Relaxed surfaces of TaHf3Sc4N8 (R-3m)

Miller indices refer to the conventional cell with roughly a = 6.3 Å, c = 15.5 Å. A slab's termination, or an adsorbate's site, needn't be the most stable one. Unless it was free, the lattice is the bulk crystal's, which may come from another functional.

A (01-12) slab (6 Hf, 16 N, 8 Sc and 2 Ta atoms), relaxed in RPBE with the first 16 atoms held:
32
Lattice="6.4019 0 0 0 6.4223 0 0 0 21.8414" pbc="T T F"
N 0 6.42 9.744
Sc 1.6 1.616 9.776
Sc 4.801 1.616 9.776
N 0 3.239 9.789
N 3.201 3.234 9.807
Hf 1.6 4.827 9.776
Hf 4.801 4.827 9.776
N 3.201 6.414 9.763
Sc 0 0.02 12.043
Sc 3.201 0.02 12.043
Hf 0 3.231 12.043
Ta 3.201 3.231 12.043
N 1.617 4.808 12.034
N 4.785 4.808 12.034
N 1.617 1.655 12.052
N 4.785 1.655 12.052
N 1.563 1.54 7.467
N 4.839 1.54 7.467
N 1.571 4.886 7.473
N 4.83 4.886 7.473
Hf 3.201 0.014 7.611
Sc 0 3.209 7.578
Sc 3.201 3.215 7.611
Ta 0 0.015 7.703
Hf 1.607 1.626 14.187
Hf 4.795 1.626 14.187
Sc 1.612 4.84 14.217
Sc 4.79 4.84 14.217
N 0 0.071 14.332
N 3.201 0.068 14.334
N 0 3.199 14.319
N 3.201 3.211 14.319

A (01-12) slab (6 Hf, 16 N, 8 Sc and 2 Ta atoms), relaxed in RPBE with the first 16 atoms held:
32
Lattice="6.4019 0 0 0 6.4223 0 0 0 21.8414" pbc="T T F"
N 1.563 1.54 6.217
N 4.839 1.54 6.217
N 1.571 4.886 6.223
N 4.83 4.886 6.223
Sc 0 3.209 6.328
Hf 3.201 0.014 6.361
Sc 3.201 3.215 6.361
Ta 0 0.015 6.453
Sc 1.6 1.616 8.526
Sc 4.801 1.616 8.526
N 0 3.239 8.539
Hf 1.6 4.827 8.526
Hf 4.801 4.827 8.526
N 0 6.42 8.494
N 3.201 6.414 8.513
N 3.201 3.234 8.557
Hf 0 3.261 10.746
Ta 3.201 3.277 10.711
Sc 0 6.413 10.731
Sc 3.201 6.414 10.748
N 1.611 4.828 10.834
N 4.791 4.828 10.834
N 1.615 1.651 10.856
N 4.787 1.651 10.856
Hf 1.605 1.629 12.94
Hf 4.797 1.629 12.94
N 3.201 3.214 13.045
Sc 1.608 4.85 12.979
Sc 4.793 4.85 12.979
N 0 0.076 13.078
N 3.201 0.073 13.082
N 0 3.203 13.056

A (01-12) slab (6 Hf, 16 N, 8 Sc and 2 Ta atoms), relaxed in RPBE with the first 16 atoms held:
32
Lattice="6.4019 0 0 0 6.4223 0 0 0 21.8414" pbc="T T F"
N 0 0.071 6.259
N 3.201 0.068 6.257
N 0 3.199 6.272
N 3.201 3.211 6.273
Hf 1.607 1.626 6.404
Hf 4.795 1.626 6.404
Sc 1.612 4.84 6.374
Sc 4.79 4.84 6.374
Sc 0 0.02 8.549
Sc 3.201 0.02 8.549
N 1.617 1.655 8.54
N 4.785 1.655 8.54
Hf 0 3.231 8.549
Ta 3.201 3.231 8.549
N 1.617 4.808 8.557
N 4.785 4.808 8.557
Sc 1.612 1.648 10.763
Sc 4.79 1.648 10.763
N 0 3.222 10.848
Hf 1.61 4.785 10.763
Hf 4.792 4.785 10.763
N 0 0.004 10.874
N 3.201 3.218 10.851
N 3.201 6.419 10.88
Ta 0 0.016 12.874
Hf 3.201 0.008 12.978
Sc 0 3.204 13.014
Sc 3.201 3.208 12.998
N 1.559 1.53 13.113
N 4.843 1.53 13.113
N 1.567 4.886 13.099
N 4.835 4.886 13.099

A (01-12) slab with CO added as an adsorbate (1 C, 6 Hf, 16 N, 1 O, 8 Sc and 2 Ta atoms), relaxed in RPBE with the first 16 atoms held:
34
Lattice="6.4019 0 0 0 6.4223 0 0 0 21.8414" pbc="T T F"
N 0 0.071 6.259
N 3.201 0.068 6.257
N 0 3.199 6.272
N 3.201 3.211 6.273
Hf 1.607 1.626 6.404
Hf 4.795 1.626 6.404
Sc 1.612 4.84 6.374
Sc 4.79 4.84 6.374
Sc 0 0.02 8.549
Sc 3.201 0.02 8.549
N 1.617 1.655 8.54
N 4.785 1.655 8.54
Hf 0 3.231 8.549
Ta 3.201 3.231 8.549
N 1.617 4.808 8.557
N 4.785 4.808 8.557
Sc 1.582 1.615 10.812
Sc 4.819 1.615 10.812
N 3.201 3.232 10.811
Hf 1.582 4.825 10.812
Hf 4.82 4.825 10.812
N 0 6.421 10.808
N 0 3.232 10.87
N 3.201 6.417 10.904
Hf 3.201 0.02 13.022
Sc 3.201 3.204 12.986
Ta 0 0.002 13.066
N 1.606 1.571 13.075
N 4.796 1.571 13.075
Sc 0 3.196 13.061
N 1.612 4.843 13.062
N 4.79 4.843 13.062
C 0.001 6.386 15.192
O 0.002 6.343 16.363

A (01-12) slab with CO added as an adsorbate (1 C, 6 Hf, 16 N, 1 O, 8 Sc and 2 Ta atoms), relaxed in RPBE with the first 16 atoms held:
34
Lattice="6.4019 0 0 0 6.4223 0 0 0 21.8414" pbc="T T F"
N 0 0.071 6.259
N 3.201 0.068 6.257
N 0 3.199 6.272
N 3.201 3.211 6.273
Hf 1.607 1.626 6.404
Hf 4.795 1.626 6.404
Sc 1.612 4.84 6.374
Sc 4.79 4.84 6.374
Sc 0 0.02 8.549
Sc 3.201 0.02 8.549
N 1.617 1.655 8.54
N 4.785 1.655 8.54
Hf 0 3.231 8.549
Ta 3.201 3.231 8.549
N 1.617 4.808 8.557
N 4.785 4.808 8.557
Sc 1.63 1.627 10.786
Sc 4.772 1.627 10.786
N 0 3.233 10.829
Hf 1.629 4.811 10.786
Hf 4.773 4.811 10.786
N 3.201 6.416 10.85
N 0 0.005 10.871
N 3.201 3.224 10.872
Ta 0 0.025 12.884
Sc 0 3.206 13.001
Sc 3.201 3.204 13.029
Hf 3.201 0.003 13.12
N 1.537 1.54 13.088
N 4.865 1.54 13.088
N 1.543 4.876 13.072
N 4.859 4.876 13.072
C 3.203 6.369 15.452
O 3.205 6.31 16.612
